Relaxed surfaces of YSb2ClO4 (P4/mmm)

Miller indices refer to the conventional cell with roughly a = 3.8 Å, c = 8.6 Å. A slab's termination, or an adsorbate's site, needn't be the most stable one. Unless it was free, the lattice is the bulk crystal's, which may come from another functional.

A (001) slab (4 Cl, 16 O, 8 Sb and 4 Y atoms), relaxed in r2SCAN+rVV10:
32
Lattice="3.762 0 0 0 7.5239 0 0 0 32.6929" pbc="T T F"
Cl 0 0 7.977
Sb 1.881 1.818 9.534
Sb 1.881 5.706 9.534
O 1.881 0 10.587
O 0 1.869 10.59
O 1.881 3.762 10.612
O 0 5.655 10.59
Y 0 0 12.026
Y 0 3.762 11.965
O 1.881 0 13.381
O 0 1.884 13.392
O 1.881 3.762 13.409
O 0 5.639 13.392
Sb 1.881 1.896 14.437
Sb 1.881 5.628 14.437
Cl 0 3.762 16.326
Cl 0 0 16.367
Sb 1.881 1.866 18.256
Sb 1.881 5.658 18.256
O 1.881 0 19.284
O 0 1.877 19.301
O 1.881 3.762 19.312
O 0 5.646 19.301
Y 0 0 20.728
Y 0 3.762 20.667
O 1.881 0 22.081
O 0 1.893 22.103
O 1.881 3.762 22.106
O 0 5.631 22.103
Sb 1.881 1.944 23.159
Sb 1.881 5.58 23.159
Cl 0 3.762 24.716

A (001) slab (6 Cl, 24 O, 12 Sb and 6 Y atoms), relaxed in r2SCAN+rVV10 with the first 18 atoms held:
48
Lattice="3.762 0 0 0 7.5239 0 0 0 41.3894" pbc="T T F"
Cl 0 0 16.346
Cl 0 3.762 16.346
Sb 1.881 1.881 18.253
Sb 1.881 5.643 18.253
O 1.881 0 19.296
O 0 1.881 19.296
O 1.881 3.762 19.296
O 0 5.643 19.296
Y 0 0 20.695
Y 0 3.762 20.695
O 1.881 0 22.093
O 0 1.881 22.093
O 1.881 3.762 22.093
O 0 5.643 22.093
Sb 1.881 1.881 23.136
Sb 1.881 5.643 23.136
Cl 0 0 25.043
Cl 0 3.762 25.043
Cl 0 0 7.977
Sb 1.881 1.818 9.535
Sb 1.881 5.706 9.535
O 1.881 0 10.588
O 0 1.868 10.591
O 1.881 3.762 10.612
O 0 5.656 10.591
Y 0 0 12.026
Y 0 3.762 11.965
O 1.881 0 13.38
O 0 1.885 13.393
O 1.881 3.762 13.412
O 0 5.639 13.393
Sb 1.881 1.893 14.438
Sb 1.881 5.631 14.438
Sb 1.881 1.869 26.952
Sb 1.881 5.655 26.952
O 1.881 0 27.977
O 0 1.877 27.996
O 1.881 3.762 28.009
O 0 5.647 27.996
Y 0 0 29.424
Y 0 3.762 29.363
O 1.881 0 30.777
O 0 1.894 30.799
O 1.881 3.762 30.801
O 0 5.63 30.799
Sb 1.881 1.944 31.855
Sb 1.881 5.58 31.855
Cl 0 3.762 33.413
